Relaxed point defects in SmIO5 (C2/c)

Each is one defect in a periodic cell, named by the atoms that it adds and removes. Nearby atoms may have rearranged, and its site needn't be the most stable one. Unless it was free, the lattice is the bulk crystal's, which may come from another functional.

Sm in place of one O atom (I10O49Sm11, charge +2, atomic moments summing to 0.9 μB), loosely relaxed in r2SCAN:
70
Lattice="3.2815 6.4733 -6.9053 -4.4891 9.7099 -0.0098 5.6967 6.4733 6.9249" pbc="T T T"
Sm 2.498 9.456 -5.251
O 2.718 6.982 -5.113
O 4.66 9.556 -4.48
O 0.18 12.949 -4.512
O 1.928 11.221 -3.759
O 1.941 4.607 -3.662
I 1.671 6.447 -3.525
I 1.684 13.081 -3.531
O 1.401 8.306 -3.366
I 6.114 9.687 -3.424
O 1.773 17.532 -3.447
O 1.354 14.883 -3.218
O 3.155 6.613 -2.504
O 3.135 13.13 -2.472
O -1.355 9.599 -2.368
Sm 0.818 10.127 -2.076
O 0.622 5.875 -1.957
O 5.013 9.231 -1.856
O 0.553 12.479 -1.924
O 5.118 15.688 -1.755
Sm 0.896 3.472 -1.739
Sm 5.263 13.241 -1.733
Sm 0.766 16.409 -1.569
O 2.603 9.738 -0.751
O -1.757 6.597 -0.692
O 7.211 13.071 -0.627
O -1.686 12.826 -0.504
O 2.781 16.281 -0.484
O 0.104 1.859 -0.256
I -0.028 6.462 -0.163
O 4.622 11.636 -0.216
O 0.167 14.631 -0.171
O 4.651 18.013 -0.165
I 4.58 9.78 -0.051
I 0.051 12.78 -0.036
O -0.167 4.676 0.144
O -0.042 10.879 0.104
I 4.494 16.186 0.093
O 4.276 20.859 0.214
O 4.152 7.81 0.311
O 4.342 14.349 0.252
O -2.829 9.645 0.457
O 6.252 9.593 0.607
O 1.747 12.691 0.551
O 6.212 16.095 0.643
O 1.832 6.259 0.697
Sm 1.95 8.481 0.964
Sm 3.724 19.152 1.737
Sm 3.869 5.946 1.803
O -0.572 7.223 1.821
Sm -1.153 9.665 1.831
Sm 3.686 12.701 1.763
O 3.564 10.19 1.85
O -0.479 13.209 1.905
O 4.019 16.654 1.955
O 5.857 12.783 2.421
O 1.412 16.28 2.451
O 1.144 9.753 2.706
O 2.885 7.922 3.149
O 2.932 14.33 3.253
I 2.877 16.177 3.498
O 2.635 5.065 3.61
I 2.815 9.799 3.607
O 2.829 18.028 3.718
O 2.674 11.624 3.769
O 4.412 9.719 4.422
O -0.184 13.025 4.496
O 1.697 15.722 5.016
Sm 1.948 13.251 5.235
I 5.623 6.497 6.864

I in place of one O atom (I11O49Sm10, charge +1), loosely relaxed in r2SCAN:
70
Lattice="3.2815 6.4733 -6.9053 -4.4891 9.7099 -0.0098 5.6967 6.4733 6.9249" pbc="T T T"
Sm 2.604 9.516 -5.203
O 2.669 7.033 -5.14
O 0.171 13.004 -4.398
O 4.666 9.695 -4.324
O 1.802 4.591 -3.743
O 1.815 11.122 -3.663
O 1.872 17.588 -3.654
I 1.301 6.73 -3.613
O 1.199 8.583 -3.492
I 1.717 12.955 -3.451
O 1.628 14.823 -3.206
O -1.365 9.725 -2.426
O 3.169 12.932 -2.385
I -1.258 14.684 -2.261
O 0.209 6.079 -1.896
O 5.278 9.201 -1.771
O 0.582 12.404 -1.79
Sm 0.685 3.441 -1.748
Sm 0.786 10.004 -1.737
Sm 5.314 13.19 -1.685
O 5.211 15.65 -1.742
Sm 1.198 16.536 -1.644
O 2.85 9.686 -0.836
O 7.258 13.02 -0.607
O 2.908 16.264 -0.48
O -0.087 14.774 -0.398
O 0.132 1.844 -0.281
O -1.808 6.614 -0.317
O -1.761 12.609 -0.322
O 0.14 8.328 -0.215
O 4.585 11.511 -0.205
O 4.75 17.971 -0.176
I -0.03 6.485 -0.028
I 4.462 9.679 -0.016
O 4.366 7.819 0.135
I -0.012 12.844 0.052
I 4.629 16.143 0.094
O -0.135 4.638 0.175
O 4.33 20.822 0.217
O 4.392 14.325 0.253
O 1.726 6.378 0.448
O 0.202 11.057 0.393
O 1.681 13.213 0.511
O -2.808 9.654 0.581
O 6.318 16.045 0.665
O 6.095 9.612 0.771
Sm 3.658 6.243 1.718
Sm -0.864 9.396 1.676
O 3.591 10.168 1.703
Sm 3.473 12.636 1.659
Sm 3.689 19.104 1.673
O -0.438 6.947 1.917
O -0.514 13.481 1.856
O 3.996 16.649 1.894
O 5.592 12.933 2.292
O 1.349 16.128 2.442
O 1.157 9.622 2.688
O 2.95 7.835 3.237
O 3.018 14.306 3.278
I 2.775 9.683 3.451
I -1.546 12.97 3.476
I 2.845 16.162 3.473
O 2.652 11.538 3.648
O 2.7 18.018 3.634
O 2.769 5.103 3.674
O 4.404 9.734 4.225
O -0.007 12.982 4.408
O 1.766 15.675 5.053
Sm 2.102 13.22 5.238
I 5.672 6.483 6.91

I in place of one O atom (I11O49Sm10, charge +3), loosely relaxed in r2SCAN:
70
Lattice="3.2815 6.4733 -6.9053 -4.4891 9.7099 -0.0098 5.6967 6.4733 6.9249" pbc="T T T"
Sm 2.398 9.418 -5.267
O 2.808 6.958 -5.062
O 4.478 9.735 -4.393
O 0.043 12.93 -4.272
O 1.882 4.604 -3.684
O 1.829 11.176 -3.732
O 1.597 17.583 -3.61
I 1.648 6.443 -3.528
I 6.002 9.735 -3.461
I 1.674 13.046 -3.52
O 1.405 8.311 -3.318
O 1.43 14.872 -3.236
O 3.271 13.103 -2.7
O 3.083 6.556 -2.427
O -1.364 9.67 -2.336
O 0.489 5.863 -2.036
Sm 0.768 10.134 -1.998
O 4.941 9.244 -1.801
O 0.804 12.494 -1.777
O 5.057 15.707 -1.823
Sm 0.94 3.458 -1.742
Sm 5.279 13.238 -1.682
Sm 0.756 16.416 -1.669
O -2.015 6.172 -0.777
O 2.67 9.552 -0.619
O -1.624 12.884 -0.632
O 7.206 13.003 -0.535
O 2.733 16.216 -0.527
O 0.09 1.839 -0.258
I -0.33 6.387 -0.286
O 4.394 11.524 -0.295
O 0.121 14.736 -0.158
O 4.509 18.016 -0.192
I 4.616 9.741 0.029
I 0.061 12.886 0.008
I 4.44 16.186 0.056
O -0.049 4.661 0.191
O -0.014 11.009 0.157
O 4.342 14.342 0.23
O 4.355 20.826 0.211
O 4.509 7.912 0.323
O -2.774 9.643 0.393
O 1.851 6.586 0.544
O 6.176 16.154 0.549
O 6.291 9.859 0.573
I 1.808 8.473 0.836
O 1.69 12.86 0.764
O -0.816 7.106 1.7
Sm 3.864 6.086 1.844
Sm -1.105 9.618 1.771
O 3.812 10.214 1.814
Sm 3.705 12.718 1.774
Sm 3.737 19.141 1.752
O -0.668 13.352 1.861
O 4.021 16.62 1.953
O 5.898 12.866 2.321
O 1.447 16.12 2.41
O 1.221 9.623 2.587
O 3.073 7.885 3.345
O 3.027 14.296 3.344
I 2.878 16.147 3.501
O 2.659 5.115 3.64
I 2.883 9.736 3.602
O 2.598 11.55 3.635
O 2.733 17.994 3.665
O 4.429 9.837 4.476
O -0.301 12.922 4.46
O 1.654 15.714 4.992
Sm 1.772 13.222 5.132
I 5.65 6.475 6.883

I in place of one O atom (I11O49Sm10, charge +5), loosely relaxed in r2SCAN:
70
Lattice="3.2815 6.4733 -6.9053 -4.4891 9.7099 -0.0098 5.6967 6.4733 6.9249" pbc="T T T"
Sm 2.38 9.277 -5.11
O 2.73 6.861 -5.005
O 4.48 9.755 -4.399
O -0.052 12.813 -3.97
O 1.817 11.105 -3.705
O 1.628 17.598 -3.662
O 1.89 4.549 -3.573
I 6.034 9.756 -3.497
I 1.67 12.962 -3.475
I 1.692 6.377 -3.401
O 1.482 14.813 -3.31
O 1.412 8.24 -3.148
O 3.412 13.1 -3.079
O 3.168 6.526 -2.376
O -1.546 9.932 -2.365
Sm 0.6 10.12 -2.023
O 5.158 15.731 -1.874
O 4.973 9.264 -1.815
Sm 0.997 3.282 -1.687
O 0.714 5.713 -1.665
Sm 5.257 13.254 -1.747
Sm 0.856 16.415 -1.686
O 1.181 12.463 -1.63
O -1.298 7.292 -1.047
O -1.436 12.924 -0.842
O 2.864 16.551 -0.635
O 2.605 9.752 -0.498
O 7.084 12.828 -0.46
O 4.447 11.551 -0.302
O -0.12 1.796 -0.242
I -0.266 6.176 -0.102
O 0.272 14.735 -0.149
O 4.918 18.023 -0.093
I 4.668 9.768 0.005
I 0.141 12.89 0.033
I 8.823 12.902 -0.04
O -0.603 4.454 0.108
O -0.056 11.012 0.147
O 4.128 14.377 0.075
I 4.492 16.208 0.058
O 4.433 20.78 0.224
O 4.456 7.942 0.255
O -2.876 9.76 0.33
O 6.336 9.833 0.556
O 1.348 6.406 0.74
O 6.131 15.837 0.688
I 1.765 8.666 0.84
O 1.653 12.767 0.978
O -1.14 6.96 1.455
Sm -1.241 9.607 1.675
O -0.797 13.407 1.742
Sm 3.783 6.128 1.751
O 3.861 10.229 1.809
Sm 3.757 12.771 1.763
Sm 3.742 19.133 1.762
O 3.921 16.643 1.901
O 1.359 15.915 2.326
O 1.294 9.688 2.387
O 5.826 12.786 2.638
O 3.139 7.927 3.304
O 3.081 14.33 3.388
I 2.748 16.156 3.445
O 2.438 17.989 3.487
O 2.707 5.129 3.617
I 3.032 9.76 3.608
O 2.663 11.553 3.661
O -0.205 12.924 4.353
O 4.548 9.901 4.476
O 1.527 15.7 4.957
Sm 1.839 13.22 5.14

I in place of one O atom (I11O49Sm10, charge -1), loosely relaxed in r2SCAN:
70
Lattice="3.2815 6.4733 -6.9053 -4.4891 9.7099 -0.0098 5.6967 6.4733 6.9249" pbc="T T T"
Sm 2.644 9.442 -5.25
O 2.639 6.953 -5.184
O 0.222 13.074 -4.486
O 4.514 9.729 -4.075
O 1.87 11.089 -3.879
O 1.831 17.645 -3.722
O 1.858 4.519 -3.626
I 1.327 6.625 -3.602
O 1.151 8.51 -3.578
I 1.744 12.903 -3.488
O 1.724 14.792 -3.193
O 3.302 12.86 -2.56
O -1.344 9.768 -2.378
O 0.808 12.313 -1.996
I -1.155 14.833 -2.031
O 0.263 6.024 -1.875
Sm 0.898 9.993 -1.826
O 5.08 15.702 -1.786
Sm 0.757 3.436 -1.696
O 5.42 9.271 -1.671
Sm 5.309 13.241 -1.713
Sm 1.289 16.611 -1.633
O 2.922 9.723 -0.828
O 7.207 12.807 -0.622
O -0.098 1.761 -0.401
O -1.778 6.627 -0.388
O 0.004 15.227 -0.391
O 0.188 8.309 -0.263
O 2.89 16.249 -0.321
O 4.569 11.596 -0.205
O 4.724 17.991 -0.177
O -2.18 12.479 -0.133
I -0.006 6.48 -0.029
I 4.529 9.774 0.03
I -0.294 12.715 0.047
I 8.904 12.899 -0.029
I 4.649 16.167 0.109
O -0.143 4.639 0.196
O 4.462 7.951 0.23
O -0.101 10.89 0.153
O 4.377 20.763 0.2
O 4.44 14.341 0.279
O 1.745 6.363 0.473
O -2.859 9.672 0.552
O 6.368 16.07 0.554
O 6.158 9.784 0.831
O 1.427 12.798 0.868
Sm -0.902 9.361 1.647
Sm 3.401 12.692 1.629
Sm 3.708 6.283 1.691
O 3.649 10.241 1.742
Sm 3.746 19.145 1.746
O -0.436 6.977 1.838
O -0.794 13.552 1.839
O 4.113 16.661 1.947
O 5.601 12.765 2.342
O 1.43 16.092 2.422
O 1.185 9.683 2.597
O 2.951 7.882 3.223
O 3.111 14.316 3.31
I 2.775 9.729 3.442
I 2.91 3.317 3.497
I 2.897 16.162 3.489
O 2.696 18.006 3.64
O 2.789 5.158 3.712
O 2.65 11.568 3.667
O 4.358 9.75 4.304
O 0.031 12.991 4.312
O 1.765 15.649 5.027
Sm 2.105 13.209 5.225

I in place of one O atom (I11O49Sm10, charge +2, atomic moments summing to 0.8 μB), loosely relaxed in r2SCAN:
70
Lattice="3.2815 6.4733 -6.9053 -4.4891 9.7099 -0.0098 5.6967 6.4733 6.9249" pbc="T T T"
Sm 2.609 9.5 -5.2
O 2.663 7.016 -5.134
O 4.672 9.703 -4.354
O 0.146 12.978 -4.391
O 1.875 4.528 -3.687
O 1.825 11.102 -3.653
I 1.341 6.739 -3.597
O 1.857 17.597 -3.642
O 1.139 8.566 -3.502
I 1.717 12.922 -3.445
O 1.51 14.813 -3.156
I -1.052 14.583 -2.493
O -1.4 9.748 -2.361
O 3.174 12.985 -2.404
O 0.431 6.006 -1.815
O 5.246 9.242 -1.783
O 0.612 12.385 -1.792
O 5.135 15.659 -1.76
Sm 0.642 3.428 -1.74
Sm 0.754 9.99 -1.716
Sm 5.322 13.197 -1.688
Sm 1.259 16.611 -1.579
O 2.815 9.697 -0.823
O 7.24 12.997 -0.58
O -0.053 14.802 -0.494
O -1.753 6.585 -0.416
O -1.778 12.793 -0.444
O 2.899 16.231 -0.353
O 0.12 1.826 -0.281
O 0.156 8.314 -0.189
O 4.55 11.535 -0.21
O 4.737 17.962 -0.187
I 0 6.472 -0.002
I 4.432 9.709 -0.019
I -0.029 12.891 0.033
I 8.944 12.937 -0.008
O 4.36 7.845 0.13
I 4.654 16.133 0.111
O -0.127 4.632 0.216
O 4.332 20.804 0.23
O 4.456 14.313 0.287
O 0.055 11.094 0.357
O 1.729 6.374 0.545
O 1.671 13.186 0.509
O -2.821 9.642 0.576
O 6.366 16.067 0.604
O 6.079 9.639 0.744
Sm 3.635 19.041 1.617
Sm 3.679 6.273 1.724
Sm -0.888 9.413 1.688
O 3.602 10.183 1.716
Sm 3.482 12.656 1.668
O -0.54 13.511 1.811
O -0.508 6.969 1.921
O 4.084 16.633 1.943
O 5.614 12.809 2.382
O 1.39 16.12 2.409
O 1.147 9.615 2.652
O 2.957 7.849 3.246
O 3.047 14.309 3.297
I 2.749 9.693 3.45
I -1.561 12.986 3.472
I 2.856 16.162 3.48
O 2.616 11.544 3.634
O 2.688 18.021 3.621
O 2.774 5.117 3.664
O 4.361 9.761 4.263
O -0.015 12.98 4.389
O 1.727 15.673 5.038
Sm 2.099 13.216 5.235

I in place of one Sm atom (I11O50Sm9, charge +2), loosely relaxed in r2SCAN:
70
Lattice="3.2815 6.4733 -6.9053 -4.4891 9.7099 -0.0098 5.6967 6.4733 6.9249" pbc="T T T"
I 3.266 6.466 -6.877
I 2.413 9.699 -5.24
O 2.703 6.84 -5.057
O 4.359 9.641 -4.409
O 0.102 12.773 -4.39
O 1.912 10.954 -3.877
O 1.667 17.6 -3.735
O 1.856 4.584 -3.608
I 1.684 6.439 -3.482
I 6.023 9.727 -3.506
I 1.637 13.014 -3.502
O 1.452 8.276 -3.295
O 1.432 14.819 -3.286
O 3.223 12.943 -2.671
O -1.323 9.772 -2.55
O 3.168 6.52 -2.462
O 0.79 12.374 -1.882
O 5.13 9.217 -1.838
Sm 0.807 9.922 -1.803
Sm 0.831 3.424 -1.728
O 0.629 5.872 -1.702
Sm 5.332 13.197 -1.699
Sm 0.813 16.474 -1.715
O 5.374 15.661 -1.639
O -1.604 12.975 -0.82
O 2.784 9.819 -0.745
O 2.899 16.285 -0.721
O -1.705 6.467 -0.646
O 7.275 12.996 -0.599
O 0.092 1.854 -0.151
O 0.178 8.317 -0.232
O 4.608 11.561 -0.203
O 0.159 14.775 -0.244
O 4.814 17.993 -0.144
I -0.029 6.517 -0.026
I 4.431 9.723 -0.023
I 0.013 12.938 -0.032
I 4.524 16.192 0.037
O 4.263 7.881 0.176
O -0.104 11.1 0.162
O 4.353 20.795 0.198
O 4.455 14.378 0.299
O -0.289 4.45 0.356
O -2.783 9.633 0.557
O 1.569 6.24 0.739
O 6.106 9.612 0.66
O 1.661 12.896 0.7
O 6.369 16.052 0.905
Sm 3.676 6.219 1.709
Sm -0.82 9.514 1.686
O 3.678 10.212 1.747
O -0.832 13.454 1.707
Sm 3.619 19.167 1.708
O -0.728 7.04 1.752
Sm 3.684 12.67 1.761
O 3.871 16.688 1.794
O 1.313 16.084 2.468
O 5.79 12.792 2.602
O 1.208 9.607 2.746
O 3.033 7.856 3.282
O 3.016 14.314 3.289
I 2.863 9.707 3.468
I 2.819 16.163 3.467
O 2.564 5.089 3.584
O 2.648 18.013 3.604
O 2.672 11.552 3.666
O -0.151 13.015 4.25
O 4.481 9.798 4.256
Sm 1.935 13.218 5.139
O 1.795 15.7 5.062

I in place of one Sm atom (I11O50Sm9, charge +1, atomic moments summing to 0.9 μB), loosely relaxed in r2SCAN:
70
Lattice="3.2815 6.4733 -6.9053 -4.4891 9.7099 -0.0098 5.6967 6.4733 6.9249" pbc="T T T"
I 3.265 6.479 -6.858
I 2.456 9.655 -5.227
O 2.696 6.877 -5.029
O 0.129 12.759 -4.435
O 4.543 9.65 -4.329
O 1.94 10.986 -3.808
O 1.799 17.574 -3.672
O 1.802 4.606 -3.618
I 1.62 6.457 -3.484
I 1.644 12.976 -3.498
O 1.427 8.299 -3.296
O 1.413 14.791 -3.31
O 3.21 12.965 -2.622
O -1.32 9.786 -2.529
O 3.083 6.519 -2.437
O 0.73 12.369 -1.899
O 0.552 5.891 -1.752
O 5.229 9.213 -1.784
Sm 0.816 9.927 -1.775
O 5.242 15.66 -1.807
Sm 0.714 16.472 -1.787
Sm 0.795 3.44 -1.731
Sm 5.344 13.197 -1.728
O 2.822 9.8 -0.757
O -1.642 12.995 -0.782
O 2.721 16.257 -0.757
O -1.723 6.422 -0.568
O 7.279 13.056 -0.576
O 0.133 8.297 -0.252
O 0.157 14.769 -0.268
O 4.646 11.547 -0.218
O 4.591 18.073 -0.198
O 0.116 1.882 -0.109
I 4.345 16.187 -0.054
I -0.02 6.492 -0.013
I 4.471 9.714 -0.018
I 0.002 12.937 -0.043
O 4.291 7.874 0.177
O -0.134 11.099 0.153
O 4.322 14.302 0.18
O 4.332 20.82 0.228
O -0.197 4.481 0.362
O -2.795 9.641 0.608
O 1.677 12.864 0.62
O 1.628 6.288 0.66
O 6.121 9.611 0.719
O 6.558 15.991 0.974
Sm 3.699 6.206 1.701
Sm -0.815 9.497 1.693
O 3.725 10.222 1.743
Sm 3.648 12.674 1.722
O -0.714 13.444 1.725
Sm 3.623 19.16 1.731
O -0.657 7.007 1.781
O 3.769 16.681 1.833
O 1.249 9.624 2.573
O 5.759 12.836 2.551
O 1.271 16.084 2.55
O 3.023 7.849 3.219
O 3.022 14.328 3.295
I 2.842 9.698 3.431
I -1.631 12.955 3.429
I 2.822 16.178 3.477
O 2.707 5.094 3.628
O 2.663 11.546 3.648
O 2.631 18.028 3.652
O 4.439 9.77 4.28
O -0.043 13.008 4.276
O 1.82 15.708 5.115
Sm 2.001 13.225 5.181

F in place of one O atom (FI10O49Sm10, charge -1), loosely relaxed in r2SCAN:
70
Lattice="3.2815 6.4733 -6.9053 -4.4891 9.7099 -0.0098 5.6967 6.4733 6.9249" pbc="T T T"
O 2.583 6.945 -5.224
Sm 2.505 9.409 -5.138
O 0.129 12.883 -4.417
O 4.582 9.597 -4.246
O 1.766 4.464 -3.584
O 1.871 11.13 -3.618
O 1.909 17.583 -3.62
I 1.489 6.458 -3.505
O 1.247 8.449 -3.418
I 1.643 12.964 -3.436
O 1.418 14.818 -3.261
F 3.502 7.05 -2.386
O -1.335 9.781 -2.434
O 3.13 13.074 -2.409
Sm 0.829 9.928 -1.754
O 0.578 12.433 -1.84
O 5.101 15.676 -1.797
Sm 0.754 3.502 -1.73
O 0.533 5.957 -1.694
O 5.372 9.224 -1.696
Sm 5.293 13.209 -1.709
Sm 0.991 16.463 -1.649
O 2.878 9.754 -0.757
O 7.294 13.037 -0.754
O -1.745 13.019 -0.671
O -1.734 6.565 -0.466
O 2.847 16.191 -0.467
O 0.169 1.825 -0.255
O 0.094 14.785 -0.262
O 0.166 8.296 -0.175
O 4.63 11.55 -0.195
O 4.634 18.002 -0.197
I 4.509 9.713 0.024
I -0.062 12.944 -0.042
I 0.002 6.451 0.06
I 4.565 16.173 0.072
O -0.187 11.115 0.207
O 4.281 20.808 0.188
O -0.148 4.62 0.317
O 4.388 7.882 0.26
O 4.453 14.329 0.282
O -2.823 9.585 0.598
O 1.628 12.888 0.604
O 6.282 16.14 0.592
O 1.703 6.383 0.691
O 6.138 9.673 0.798
Sm 3.691 6.213 1.725
Sm -0.872 9.442 1.685
Sm 3.567 12.675 1.692
O 3.702 10.217 1.771
O -0.716 13.465 1.765
Sm 3.669 19.17 1.786
O -0.568 6.997 1.908
O 3.988 16.663 1.905
O 5.639 12.734 2.544
O 1.37 16.039 2.467
O 1.222 9.64 2.571
O 2.98 7.855 3.251
O 3.089 14.301 3.31
I 2.791 9.703 3.457
I -1.587 12.954 3.469
I 2.869 16.15 3.483
O 2.679 5.09 3.652
O 2.634 11.552 3.656
O 2.627 17.981 3.651
O 4.356 9.756 4.349
O 0.022 13.072 4.274
O 1.832 15.639 5.068
Sm 2.076 13.2 5.251
I 5.666 6.467 6.889

F in place of one O atom (FI10O49Sm10, atomic moments summing to 0.9 μB), loosely relaxed in r2SCAN:
70
Lattice="3.2815 6.4733 -6.9053 -4.4891 9.7099 -0.0098 5.6967 6.4733 6.9249" pbc="T T T"
O 2.481 6.97 -5.174
Sm 2.452 9.401 -5.139
O 4.494 9.649 -4.198
O 0.025 12.87 -4.232
O 1.854 4.603 -3.698
O 1.842 11.134 -3.653
O 1.798 17.601 -3.639
I 1.647 6.435 -3.453
I 6.127 9.734 -3.433
I 1.649 12.983 -3.443
O 1.453 8.284 -3.225
O 1.454 14.823 -3.231
O 3.274 6.545 -2.667
O -1.196 9.769 -2.658
O 3.25 13.066 -2.604
Sm 0.846 3.443 -1.766
O 0.835 5.868 -1.793
Sm 0.854 10.054 -1.76
O 5.353 9.212 -1.689
O 0.813 12.471 -1.724
Sm 5.31 13.216 -1.709
O 5.36 15.676 -1.694
Sm 0.813 16.46 -1.71
O -1.641 6.652 -0.783
O 2.896 9.833 -0.825
O -1.616 13.101 -0.794
O 7.372 13.056 -0.78
O 2.888 16.285 -0.784
O 0.212 1.831 -0.174
O 4.7 11.555 -0.168
O 0.207 14.815 -0.168
O 4.701 18.019 -0.183
F 0.28 8.641 -0.078
I -0.001 6.33 0.024
I -4.481 9.703 -0.009
I 4.492 9.718 0.017
I -0.002 12.979 0.01
I 4.505 16.18 0.015
O -0.257 4.529 0.155
O 4.275 7.881 0.201
O -0.207 11.152 0.192
O 4.311 14.343 0.204
O 4.293 20.811 0.187
O 1.659 6.236 0.848
O -2.859 9.584 0.78
O 6.09 9.595 0.849
O 1.617 12.867 0.807
O 6.115 16.079 0.828
O 3.61 10.225 1.712
Sm 3.68 12.685 1.737
O -0.837 13.478 1.735
O 3.687 16.684 1.742
Sm 3.692 19.151 1.724
Sm 3.709 6.226 1.764
O -0.803 6.997 1.776
Sm -0.841 9.503 1.774
O 5.74 12.837 2.639
O 1.205 9.645 2.725
O 1.259 16.099 2.683
O 3.007 7.875 3.259
O 3.046 14.331 3.267
I 2.851 9.715 3.465
I 2.882 16.168 3.47
O 2.68 5.096 3.682
O 2.696 11.555 3.674
O 2.722 18.009 3.66
O 4.497 9.783 4.203
O -0.009 13.042 4.224
Sm 2.021 13.209 5.181
O 2.045 15.671 5.186

F in place of one O atom (FI20O99Sm20, charge +1), loosely relaxed in r2SCAN:
140
Lattice="-10.1859 3.2366 -6.9347 0 -12.9466 0 -12.2598 0 6.8858" pbc="T T T"
O -10.353 -5.087 -6.741
O -10.366 1.391 -6.746
Sm -10.967 -6.711 -5.195
O -11.004 -2.736 -5.211
Sm -11.002 -0.283 -5.237
O -10.996 -9.204 -5.13
O -13.55 -9.794 -4.311
O -13.448 -3.326 -4.274
O -8.971 -0.074 -4.278
O -8.949 -6.577 -4.238
O -7.146 -8.317 -3.653
O -11.654 -5.082 -3.662
O -7.165 -1.827 -3.667
O -11.601 1.449 -3.691
I -11.959 -9.714 -3.545
I -16.312 -6.478 -3.487
I -7.318 -6.47 -3.466
I -11.831 -3.233 -3.481
I -7.353 0.013 -3.478
O -16.478 -4.637 -3.289
O -7.508 -4.631 -3.275
O -12.007 -1.384 -3.304
O -16.527 1.842 -3.311
O -7.551 1.859 -3.277
O -11.958 -7.917 -3.223
F -10.178 -9.631 -2.688
O -14.683 -6.41 -2.703
O -5.698 -6.384 -2.677
O -10.211 -3.141 -2.692
O -14.711 0.112 -2.719
O -5.744 0.12 -2.661
O -12.575 -10.207 -1.789
Sm -17.145 -9.45 -1.771
O -17.137 -6.986 -1.768
O -12.657 -3.729 -1.753
Sm -17.145 -2.978 -1.765
O -17.141 -0.506 -1.767
O -8.197 -0.502 -1.764
Sm -12.684 0.247 -1.766
O -3.644 -10.218 -1.707
Sm -8.031 -9.435 -1.693
O -8.133 -6.986 -1.739
Sm -12.659 -6.181 -1.728
Sm -3.658 -6.208 -1.722
O -3.664 -3.74 -1.724
Sm -8.161 -2.973 -1.75
Sm -3.684 0.258 -1.731
O -15.059 -9.615 -0.873
O -6.069 -9.619 -0.773
O -19.579 -6.39 -0.828
O -10.591 -6.397 -0.834
O -1.612 -6.391 -0.789
O -15.099 -3.136 -0.815
O -6.118 -3.148 -0.802
O -19.58 0.102 -0.828
O -10.645 0.1 -0.841
O -1.642 0.094 -0.734
O -8.854 -11.09 -0.262
O -13.295 -7.853 -0.216
O -4.272 -7.877 -0.181
O -17.782 -4.632 -0.229
O -8.804 -4.632 -0.218
O -13.305 -1.377 -0.22
O -4.332 -1.39 -0.202
O -17.775 1.849 -0.232
I -22.436 -3.242 -0.051
I -9.029 0.012 -0.052
I -13.474 -9.691 -0.015
I -4.444 -9.712 0.024
I -17.956 -6.473 -0.04
I -8.977 -6.472 -0.023
I -13.48 -3.221 -0.024
I -4.497 -3.234 -0.007
I -17.959 0.006 -0.039
O -13.641 1.412 0.145
O -4.654 -11.548 0.204
O -18.133 -8.317 0.154
O -9.149 -8.321 0.154
O -13.653 -5.068 0.167
O -4.666 -5.075 0.19
O -18.138 -1.835 0.154
O -9.186 -1.827 0.158
O -11.843 -9.783 0.744
O -20.819 -3.329 0.742
O -7.404 -0.05 0.73
O -20.839 -9.804 0.764
O -2.835 -9.824 0.825
O -16.336 -6.565 0.753
O -7.361 -6.568 0.777
O -11.859 -3.312 0.761
O -2.88 -3.306 0.8
O -16.338 -0.081 0.752
Sm -18.77 -9.965 1.688
Sm -9.791 -9.96 1.704
O -14.308 -9.197 1.688
O -5.289 -9.201 1.726
Sm -14.297 -6.719 1.712
Sm -5.312 -6.729 1.722
O -18.779 -5.964 1.69
O -9.813 -5.968 1.693
Sm -18.771 -3.489 1.69
Sm -9.811 -3.494 1.694
O -14.294 -2.714 1.702
O -5.337 -2.725 1.71
Sm -5.418 -0.269 1.671
Sm -14.298 -0.246 1.702
O -18.778 0.524 1.693
O -9.825 0.523 1.681
O -7.739 -9.794 2.634
O -12.245 -6.569 2.644
O -16.731 -3.319 2.646
O -7.771 -3.335 2.645
O -12.254 -0.083 2.645
O -16.738 -9.798 2.666
O -5.961 -11.557 3.243
O -14.934 -11.548 3.244
O -10.442 -8.317 3.236
O -14.93 -5.07 3.241
O -5.958 -5.076 3.25
O -10.449 -1.834 3.23
I -15.108 -9.707 3.438
I -10.622 -6.475 3.428
I -15.109 -3.228 3.433
I -6.153 -3.237 3.436
I -10.627 0.007 3.418
O -10.802 -11.099 3.616
O -15.283 -7.866 3.628
O -10.8 -4.632 3.617
O -15.289 -1.384 3.625
O -13.478 -9.616 4.207
O -8.998 -6.382 4.211
O -13.488 -3.134 4.22
O -9.003 0.098 4.203
Sm -11.434 -2.981 5.147
Sm -11.433 -9.454 5.156
O -11.434 -6.987 5.16
O -11.448 -0.503 5.159
O -12.087 -11.112 6.715
O -12.078 -4.634 6.69
I -12.254 -0.009 6.874
